Relaxed structures: monolayer GaS on NbSe2

The learned potential PET-MAD placed the sheet on the contact. DFT then relaxed the sheet and the contact's outer planes.

The sheet on a slab of the contact (Ga2Nb2S2Se4), relaxed in r2SCAN+rVV10:
10
Lattice="3.5759 0 0 -1.788 3.0968 0 0 0 31.3301" pbc="T T F"
Se 0 2.065 7.029
Nb 1.788 1.032 8.668
Se 0 2.065 10.285
Se 1.744 3.088 13.299
Nb 1.742 1.023 14.923
Se 1.741 3.087 16.552
S -0.099 2.039 19.686
Ga 1.688 3.072 20.759
Ga 1.686 3.071 23.196
S -0.102 2.039 24.271

The sheet on a slab of the contact (Ga24Nb26S24Se52), relaxed in r2SCAN+rVV10:
126
Lattice="0 12.3874 0 -10.7278 -6.1937 0 0 0 31.7671" pbc="T T F"
Se -10.178 -4.288 7.021
Se -7.702 -1.906 7.021
Se -1.926 -0.476 7.021
Se -5.226 0.476 7.021
Se -8.527 1.429 7.021
Se -2.751 2.859 7.021
Se -6.052 3.811 7.021
Se -9.352 4.764 7.021
Se -0.275 5.241 7.021
Se -3.576 6.194 7.021
Se -6.877 7.147 7.021
Se -1.1 8.576 7.021
Se -4.401 9.529 7.021
Nb -6.327 -3.335 8.703
Nb -9.627 -2.382 8.703
Nb -3.851 -0.953 8.703
Nb -7.152 0 8.703
Nb -10.453 0.953 8.703
Nb -1.375 1.429 8.703
Nb -4.676 2.382 8.703
Nb -7.977 3.335 8.703
Nb -2.201 4.764 8.703
Nb -5.501 5.717 8.703
Nb -8.802 6.67 8.703
Nb -3.026 8.099 8.703
Nb -0.55 10.482 8.703
Se -10.178 -4.288 10.368
Se -7.702 -1.906 10.368
Se -1.926 -0.476 10.368
Se -5.226 0.476 10.368
Se -8.527 1.429 10.368
Se -2.751 2.859 10.368
Se -6.052 3.811 10.368
Se -9.352 4.764 10.368
Se -0.275 5.241 10.368
Se -3.576 6.194 10.368
Se -6.877 7.147 10.368
Se -1.1 8.576 10.368
Se -4.401 9.529 10.368
Se -8.239 -3.838 13.432
Se -5.812 -1.43 13.423
Se -9.074 -0.468 13.405
Se -3.334 0.953 13.433
Se -6.625 1.915 13.367
Se -9.885 2.874 13.367
Se -0.824 3.338 13.407
Se -4.135 4.291 13.408
Se -7.425 5.217 13.364
Se -10.723 6.189 13.409
Se -1.633 6.699 13.434
Se -4.938 7.597 13.419
Se -2.459 10.032 13.425
Nb -6.265 -3.354 15.094
Nb -9.587 -2.362 15.056
Nb -3.9 -1.004 15.092
Nb -7.147 0.08 15.087
Nb -10.395 1.03 15.077
Nb -1.381 1.394 15.054
Nb -4.772 2.394 15.076
Nb -7.978 3.335 15.085
Nb -2.234 4.787 15.054
Nb -5.582 5.685 15.086
Nb -8.754 6.587 15.077
Nb -3.055 8.159 15.092
Nb -0.484 10.438 15.086
Se -8.26 -3.841 16.721
Se -9.077 -0.488 16.744
Se -0.012 0.008 16.737
Se -3.326 0.973 16.715
Se -0.825 3.337 16.692
Se -4.116 4.298 16.737
Se -1.621 6.682 16.716
Se -5.815 -1.428 16.772
Se -6.619 1.922 16.81
Se -9.882 2.867 16.811
Se -7.433 5.218 16.814
Se -4.936 7.593 16.775
Se -2.457 10.035 16.768
S -6.205 0.278 20.146
S -7.994 3.377 20.136
S -6.207 6.476 20.146
S -4.418 9.57 20.141
S -0.844 9.571 20.145
S -7.994 -2.803 20.16
S -9.794 0.287 20.16
S -2.619 0.273 20.163
S -4.419 3.364 20.163
S -0.844 3.378 20.191
S -9.771 6.481 20.162
S -2.644 6.469 20.16
Ga -9.778 -1.774 21.241
Ga -6.2 -1.781 21.226
Ga -7.993 1.316 21.217
Ga -4.417 1.301 21.23
Ga -0.836 1.305 21.242
Ga -9.779 4.407 21.218
Ga -6.212 4.409 21.219
Ga -2.642 4.41 21.242
Ga -7.986 7.515 21.229
Ga -4.426 7.511 21.226
Ga -0.853 7.51 21.228
Ga -2.631 10.595 21.226
Ga -9.78 -1.78 23.675
Ga -6.203 -1.784 23.665
Ga -7.994 1.314 23.658
Ga -4.419 1.307 23.667
Ga -0.841 1.309 23.676
Ga -9.782 4.408 23.658
Ga -6.209 4.41 23.659
Ga -2.636 4.411 23.676
Ga -7.99 7.51 23.667
Ga -4.421 7.51 23.665
Ga -0.848 7.509 23.666
Ga -2.632 10.599 23.665
S -7.99 -2.814 24.744
S -9.783 0.288 24.739
S -6.21 0.28 24.739
S -2.632 0.276 24.744
S -7.995 3.377 24.734
S -4.425 3.373 24.74
S -0.843 3.378 24.744
S -9.775 6.47 24.739
S -6.205 6.471 24.74
S -2.634 6.478 24.744
S -4.419 9.571 24.745
S -0.841 9.574 24.739
